Relaxed structures: P63/mmc MoSe2(0001) on Cmcm Ta3N5(110)

6 cells of MoSe2(0001) on 1 of Ta3N5(110), with [1-100] along [1-10]; the film is strained by +3.5% and −4.5% in the plane and +0.7% along its normal. The learned potential PET-MAD placed the film on the substrate, for up to three pairs of terminations. DFT then relaxed up to 6 Å on each side of the interface, with the rest of the substrate held and the rest of the film rigid, and the same atoms of each slab alone.

The strained slab of P63/mmc MoSe2(0001) alone (24 Mo and 48 Se atoms), relaxed in r2SCAN+rVV10:
72
Lattice="5.4743 0 0 0 10.272 0 0 0 38.4" pbc="T T F"
Se 4.28 0.866 7.61
Se 1.542 2.578 7.61
Se 4.28 4.29 7.61
Se 1.542 6.002 7.61
Se 4.28 7.714 7.61
Se 1.542 9.426 7.61
Mo 0.662 0.866 9.269
Mo 3.4 2.578 9.269
Mo 0.662 4.29 9.269
Mo 3.399 6.002 9.269
Mo 0.662 7.714 9.269
Mo 3.4 9.426 9.269
Se 4.28 0.866 10.928
Se 1.543 2.578 10.928
Se 4.28 4.29 10.928
Se 1.543 6.002 10.928
Se 4.28 7.714 10.928
Se 1.543 9.426 10.928
Se 2.339 0.863 14.191
Se 5.077 2.575 14.191
Se 2.339 4.287 14.191
Se 5.077 5.999 14.191
Se 2.339 7.711 14.191
Se 5.077 9.423 14.191
Mo 0.484 0.863 15.856
Mo 3.221 2.575 15.856
Mo 0.484 4.287 15.856
Mo 3.221 5.999 15.856
Mo 0.484 7.711 15.856
Mo 3.221 9.423 15.856
Se 2.339 0.864 17.521
Se 5.076 2.575 17.521
Se 2.339 4.287 17.521
Se 5.076 6 17.521
Se 2.339 7.712 17.521
Se 5.076 9.424 17.521
Se 0.496 0.863 20.793
Se 3.233 2.575 20.793
Se 0.496 4.287 20.793
Se 3.233 5.999 20.793
Se 0.496 7.711 20.793
Se 3.233 9.423 20.793
Mo 2.35 0.863 22.457
Mo 5.088 2.575 22.457
Mo 2.35 4.287 22.457
Mo 5.088 5.999 22.457
Mo 2.35 7.711 22.457
Mo 5.088 9.423 22.457
Se 0.497 0.862 24.123
Se 3.234 2.574 24.123
Se 0.497 4.286 24.123
Se 3.234 5.998 24.123
Se 0.497 7.71 24.123
Se 3.234 9.422 24.123
Se 2.335 0.864 27.45
Se 5.072 2.576 27.45
Se 2.335 4.288 27.45
Se 5.072 6 27.45
Se 2.335 7.712 27.45
Se 5.072 9.424 27.45
Mo 0.478 0.865 29.106
Mo 3.215 2.577 29.106
Mo 0.478 4.289 29.106
Mo 3.215 6.001 29.106
Mo 0.478 7.713 29.106
Mo 3.215 9.425 29.106
Se 2.336 0.866 30.767
Se 5.073 2.578 30.767
Se 2.336 4.29 30.767
Se 5.073 6.002 30.767
Se 2.336 7.714 30.767
Se 5.073 9.426 30.767
